Relaxed structures from a DFT study of amorphous Rh80Al20; melt-quenched

They can include metastable forms, forms that only their symmetry keeps from distorting, and reference structures, such as a clean host or a free molecule. Many lattices were held, and may come from another functional. Learned potentials proposed many of the starting structures, and made any amorphous part.

A cell of the glass (28 Al and 112 Rh atoms), relaxed in PBEsol with its volume free:
140
Lattice="12.4738 0 0 0 12.4738 0 0 0 12.4738" pbc="T T T"
Al 1.293 1.39 0.672
Rh 5.807 2.66 0.739
Rh 5.085 10.513 0.733
Rh 12.205 5.294 0.784
Rh 12.273 9.641 0.802
Rh 3.618 0.367 0.927
Rh 7.514 4.854 0.984
Rh 2.368 10.359 0.972
Rh 3.262 2.888 1.081
Rh 4.953 5.09 1.119
Rh 7.769 7.54 1.064
Al 1.874 7.953 1.064
Rh 11.332 0.913 1.248
Rh 5.077 7.859 1.166
Rh 2.38 5.527 1.268
Al 8.833 12.412 1.347
Rh 6.374 0.142 1.446
Rh 7.685 10.141 1.438
Rh 8.336 2.427 1.518
Rh 9.863 5.946 1.478
Al 9.903 8.759 1.661
Rh 10.661 3.319 2.035
Rh 0.913 3.478 2.051
Rh 11.945 7.435 2.245
Rh 0.764 11.937 2.287
Rh 10.732 11.101 2.364
Al 3.809 11.34 2.857
Rh 4.748 1.634 2.951
Rh 6.592 6.349 2.963
Rh 6.352 3.701 3.052
Al 4.132 6.502 3.054
Rh 3.265 8.827 3.113
Rh 5.747 9.583 3.098
Rh 2.266 1.371 3.213
Rh 0.691 9.506 3.227
Rh 3.517 4.122 3.305
Rh 9.763 1.101 3.354
Al 1.344 5.941 3.418
Al 7.313 1.401 3.489
Rh 8.715 4.662 3.451
Rh 8.061 8.548 3.561
Rh 12.196 1.739 3.659
Rh 11.599 4.942 3.694
Rh 8.528 11.168 3.724
Rh 9.926 6.9 3.994
Rh 10.668 9.308 4.125
Rh 5.927 12.001 4.122
Rh 1.972 11.375 4.534
Al 11.934 11.826 4.523
Rh 1.359 3.48 4.583
Rh 12.415 7.52 4.803
Rh 5.459 5.015 5.026
Rh 5.333 7.767 4.963
Al 3.777 0.512 5.124
Rh 8.556 2.812 5.197
Rh 2.955 6.389 5.218
Rh 5.731 2.34 5.298
Rh 7.676 6.484 5.29
Al 2.259 8.909 5.351
Al 6.965 10.048 5.404
Rh 4.368 10.262 5.454
Rh 8.062 0.213 5.709
Rh 11.612 3.251 5.733
Rh 10.548 1.009 5.804
Al 3.459 3.715 5.803
Rh 9.922 5.145 5.831
Rh 1.124 1.061 5.855
Rh 0.44 5.432 6.036
Rh 9.128 8.583 6.034
Rh 0.032 9.826 5.981
Rh 10.014 10.996 6.018
Rh 5.683 12.359 6.806
Rh 7.556 4.585 7.084
Rh 11.239 7.175 7.126
Rh 2.436 11.431 7.101
Rh 3.801 1.663 7.224
Rh 5.508 6.238 7.223
Rh 1.351 7.505 7.178
Rh 3.868 8.194 7.205
Rh 6.785 8.329 7.243
Rh 1.366 3.393 7.269
Rh 7.198 1.967 7.434
Al 9.54 3.016 7.461
Rh 5.229 3.749 7.574
Al 8.863 6.671 7.583
Rh 7.904 10.744 7.621
Rh 12.04 11.857 7.557
Rh 3.049 5.534 7.654
Rh 11.75 1.876 7.924
Al 5.316 10.249 7.906
Rh 9.444 0.443 8.08
Rh 11.427 4.598 8.095
Rh 10.718 9.56 8.058
Al 0.879 9.653 8.318
Al 1.716 1.158 8.455
Rh 4.068 12.413 9.089
Rh 3.192 3.353 9.18
Al 1.116 5.33 9.16
Rh 3.23 9.873 9.202
Rh 6.927 0.09 9.265
Rh 7.158 6.331 9.298
Rh 9.156 4.747 9.422
Rh 2.664 7.41 9.542
Rh 12.372 7.653 9.474
Rh 7.746 8.996 9.496
Al 5.536 2.226 9.556
Al 4.75 5.416 9.58
Rh 5.251 8.042 9.56
Rh 8.316 2.321 9.675
Rh 9.878 7.479 9.666
Rh 1.297 11.645 9.66
Rh 9.376 11.044 9.79
Rh 0.69 2.955 9.891
Rh 11.415 0.207 9.998
Al 10.713 2.762 10.007
Rh 5.583 10.612 10.387
Al 11.483 9.849 10.5
Rh 11.415 5.245 10.7
Rh 6.964 4.104 10.949
Rh 2.729 1.502 11.05
Rh 1.292 9.171 11.131
Al 3.18 11.397 11.333
Rh 5.265 0.502 11.403
Rh 4.391 3.683 11.387
Rh 1.141 6.515 11.481
Al 8.843 6.308 11.563
Rh 3.822 8.892 11.604
Rh 9.76 1.221 11.726
Al 1.845 4.059 11.747
Rh 3.709 6.339 11.695
Rh 6.23 6.467 11.705
Rh 9.151 9.115 11.684
Rh 7.683 11.512 11.67
Al 7.406 1.578 11.794
Al 6.617 8.925 11.792
Rh 0.539 11.815 12.046
Rh 9.494 3.912 12.066
Rh 11.217 7.482 12.101
Rh 11.97 2.934 12.221
Rh 10.435 11.286 12.217

A cell of the glass (28 Al and 112 Rh atoms), relaxed in PBEsol with its volume free:
140
Lattice="12.4598 0 0 0 12.4598 0 0 0 12.4598" pbc="T T T"
Rh 9.461 2.356 0.138
Rh 10.064 7.377 0.198
Al 1.935 7.017 0.334
Al 5.958 7.734 0.291
Rh 1.774 9.71 0.312
Rh 10.405 10.016 0.346
Rh 6.029 5.234 0.719
Rh 5.808 10.179 0.704
Rh 1.944 0.006 0.884
Rh 11.954 1.163 0.936
Rh 1.854 2.721 1.065
Rh 8.78 4.761 1.09
Rh 7.326 0.681 1.191
Al 4.584 2.651 1.3
Rh 3.378 4.905 1.272
Rh 3.783 8.247 1.35
Rh 12.289 8.19 1.304
Rh 9.759 12.31 1.34
Rh 4.62 0.147 1.417
Rh 0.583 5.075 1.507
Rh 7.993 7.164 1.58
Al 8.248 10.052 1.63
Rh 12.318 10.974 1.736
Rh 10.969 3.477 1.956
Al 3.531 10.566 2.005
Rh 6.988 3.242 2.204
Rh 10.627 6.114 2.41
Al 9.082 2.109 2.632
Rh 4.914 6.487 2.723
Rh 10.182 8.756 2.683
Rh 2.127 6.742 2.872
Rh 6.398 8.685 2.91
Rh 1.602 9.293 2.916
Rh 6.436 11.275 2.978
Rh 3.125 1.606 3.145
Rh 0.493 1.858 3.174
Rh 5.845 1.292 3.323
Rh 4.723 3.837 3.448
Rh 2.011 4.059 3.382
Al 6.937 5.375 3.475
Rh 1.563 11.936 3.484
Al 11.126 12.276 3.482
Rh 9.169 4.45 3.807
Rh 12.295 7.488 3.776
Rh 8.611 0.125 3.858
Rh 3.99 8.724 3.943
Al 11.907 4.368 3.976
Rh 8.495 7.274 4.085
Rh 4.138 11.754 4.102
Rh 8.373 10.009 4.243
Rh 12.127 10.083 4.319
Rh 10.662 2.089 4.604
Rh 3.588 5.788 4.741
Rh 7.483 2.653 4.876
Rh 5.924 7.182 5.079
Rh 10.638 6.116 5.16
Rh 1.056 5.617 5.348
Al 2.057 7.848 5.325
Al 10.183 8.711 5.327
Rh 5.999 9.873 5.286
Al 6.558 12.409 5.334
Rh 2.239 10.297 5.384
Al 3.093 3.374 5.457
Rh 0.006 0.324 5.565
Rh 2.589 0.807 5.587
Rh 5.031 1.987 5.638
Rh 0.621 2.844 5.584
Rh 5.755 4.573 5.704
Rh 10.17 11.329 5.772
Rh 8.042 5.718 6.106
Rh 8.939 1.022 6.3
Rh 9.467 3.62 6.34
Rh 12.245 7.97 6.341
Rh 7.928 8.369 6.496
Rh 4.084 8.654 6.586
Al 12.307 10.507 6.715
Rh 4.439 11.452 6.705
Rh 7.903 11.058 6.894
Rh 11.833 4.661 7.072
Rh 3.903 5.878 7.169
Rh 11.168 2.044 7.481
Rh 1.97 4.085 7.509
Rh 10.106 6.769 7.543
Rh 1.884 11.692 7.537
Rh 6.496 0.983 7.613
Al 6.007 7.041 7.616
Rh 7.165 3.815 7.739
Rh 3.833 1.283 7.846
Rh 1.28 1.652 7.775
Al 4.649 3.58 7.818
Rh 1.373 6.485 7.818
Rh 1.747 9.072 7.812
Rh 10.105 9.476 7.803
Rh 6.03 9.658 8.029
Rh 9.955 12.116 8.429
Al 8.612 1.968 8.483
Al 9.878 4.502 8.656
Rh 7.941 6.172 8.813
Al 12.04 8.144 8.845
Al 3.763 10.262 8.872
Rh 3.775 7.704 8.984
Al 8.041 8.723 9.03
Rh 12.16 10.687 9.128
Al 7.585 11.683 9.258
Rh 5.061 12.229 9.406
Rh 12.167 0.704 9.488
Rh 0.284 3.341 9.457
Al 3.036 5.304 9.528
Rh 11.938 5.733 9.481
Rh 5.639 5.117 9.568
Rh 2.843 2.821 9.692
Rh 5.574 2.352 9.819
Rh 2.267 0.134 9.911
Rh 10.377 2.497 10.107
Rh 9.912 7.501 10.083
Rh 7.936 3.848 10.199
Rh 6.048 7.649 10.185
Rh 1.808 10.04 10.283
Al 10.033 10.08 10.313
Rh 1.631 7.318 10.363
Rh 6.074 10.198 10.642
Rh 7.931 1.246 10.725
Rh 10.035 4.945 11.185
Rh 12.087 8.85 11.228
Al 10.325 0.246 11.301
Rh 3.905 8.847 11.28
Al 1.011 1.717 11.382
Rh 7.788 6.137 11.504
Rh 4.466 3.834 11.567
Rh 1.794 4.607 11.564
Rh 4.109 6.335 11.64
Rh 0.104 11.574 11.646
Al 5.913 0.157 11.695
Rh 3.599 1.434 11.748
Rh 8.06 8.745 11.679
Rh 3.71 11.304 11.691
Rh 8.257 11.296 11.779
Rh 12.173 6.272 11.891
Rh 11.923 3.563 12.101
Al 6.864 2.951 12.203

A cell of the glass (28 Al and 112 Rh atoms), relaxed in PBEsol with its volume free:
140
Lattice="12.4799 0 0 0 12.4799 0 0 0 12.4799" pbc="T T T"
Rh 7.731 6.566 0.053
Al 5.005 2.987 0.175
Rh 2.078 6.671 0.613
Rh 5.25 10.847 0.567
Al 3.531 8.827 0.716
Rh 7.692 12.103 0.733
Rh 5.469 7.367 0.758
Rh 2.781 2.066 0.9
Rh 1.081 9.224 0.989
Al 12.198 1.795 1.207
Rh 11.58 4.409 1.237
Rh 0.262 11.706 1.2
Rh 9.118 8.453 1.272
Rh 5.145 0.797 1.381
Rh 7.292 2.244 1.381
Al 12.11 7.025 1.446
Rh 2.903 11.857 1.437
Rh 1.624 4.259 1.625
Rh 6.428 4.808 1.563
Al 4.02 5.468 1.583
Rh 10.302 12.45 1.605
Rh 9.246 5.012 2.035
Rh 11.085 9.915 1.985
Rh 6.663 9.187 2.231
Rh 9.974 2.564 2.422
Rh 4.701 3.087 2.685
Rh 7.563 6.812 2.747
Rh 2.487 7.862 2.839
Rh 4.2 9.981 2.837
Rh 8.741 10.756 2.878
Rh 6.136 11.591 3.007
Rh 1.261 0.725 3.057
Al 8.354 0.718 3.053
Rh 1.701 10.429 3.233
Rh 12.318 3.106 3.347
Rh 4.985 7.375 3.319
Al 2.418 2.847 3.441
Al 7.743 3.468 3.371
Rh 0.385 5.727 3.41
Rh 10.251 7.081 3.384
Rh 0.073 8.435 3.478
Rh 3.825 0.557 3.635
Al 12.013 11.558 3.785
Rh 3.206 5.249 3.892
Rh 6.27 1.518 3.985
Al 8.414 8.723 4.107
Rh 5.86 5.042 4.159
Rh 8.7 5.3 4.613
Rh 9.994 0.017 4.734
Rh 10.594 9.681 4.705
Al 5.828 9.373 4.775
Rh 9.902 2.754 5.044
Al 11.129 4.933 5.01
Al 1.812 6.868 5.105
Rh 3.188 9.171 5.06
Rh 12.354 1.343 5.247
Rh 7.399 11.614 5.187
Al 4.536 3.223 5.263
Rh 6.889 7.101 5.278
Rh 1.214 3.954 5.364
Rh 4.648 11.433 5.442
Rh 1.916 11.818 5.37
Rh 2.536 1.778 5.721
Rh 11.822 7.234 5.653
Rh 7.277 3.37 5.762
Rh 4.375 6.967 5.821
Rh 0.72 9.421 5.84
Rh 9.381 7.358 6.015
Al 8.296 1.207 6.219
Rh 5.765 1.099 6.437
Rh 11.783 11.432 6.461
Rh 7.738 9.325 6.615
Rh 3.082 5.022 6.827
Rh 5.607 4.945 6.89
Rh 11.653 3.459 6.979
Rh 9.233 11.443 7.098
Rh 10.679 1.164 7.227
Al 8.175 5.478 7.233
Rh 0.639 5.604 7.24
Rh 4.954 9.224 7.167
Al 10.545 9.321 7.217
Rh 2.324 7.8 7.297
Al 2.757 10.364 7.275
Rh 3.539 0.205 7.488
Rh 0.916 0.55 7.581
Al 6.468 11.433 7.611
Rh 4.139 2.736 7.739
Rh 9.171 3.272 7.75
Rh 10.578 5.706 7.836
Rh 6.526 7.259 7.794
Rh 1.556 3.103 7.873
Al 6.659 2.836 8.113
Rh 12.331 7.843 8.149
Rh 8.967 7.83 8.543
Rh 0.629 10.279 8.461
Rh 4.23 6.699 8.637
Rh 8.077 0.777 8.712
Rh 5.428 0.838 9.135
Rh 11.218 11.961 9.139
Rh 6.743 9.366 9.155
Rh 4.497 10.898 9.248
Rh 6.468 5.131 9.265
Rh 12.272 4.264 9.396
Al 3.205 4.531 9.358
Rh 1.62 6.415 9.536
Rh 2.917 8.873 9.546
Rh 8.833 10.629 9.5
Rh 2.193 12.045 9.582
Al 0.286 1.615 9.726
Rh 10.31 1.945 9.726
Rh 11.011 9.391 9.732
Al 11.193 6.715 10.052
Rh 2.748 2.144 10.212
Rh 8.069 3.149 10.156
Rh 5.192 3.154 10.203
Rh 8.843 5.666 10.164
Al 6.545 7.288 10.477
Rh 6.546 11.457 10.742
Al 8.957 0.085 10.929
Rh 9.023 8.29 11.025
Al 1.213 8.252 11.147
Rh 5.041 9.177 11.094
Rh 3.732 6.913 11.153
Rh 0.249 10.71 11.166
Rh 10.626 3.975 11.323
Rh 4.242 0.339 11.426
Rh 6.726 1.415 11.484
Rh 2.821 10.558 11.628
Rh 11.433 0.428 11.69
Rh 5.564 5.241 11.66
Rh 0.246 5.62 11.675
Rh 1.576 0.432 11.834
Rh 0.693 3.048 11.779
Rh 2.979 4.385 11.845
Rh 11.423 8.539 12.115
Rh 9.867 10.611 12.167
Al 7.37 9.594 12.282
Rh 9.388 1.952 12.376
Al 8.174 4.171 12.353
Rh 10.215 6.278 12.424
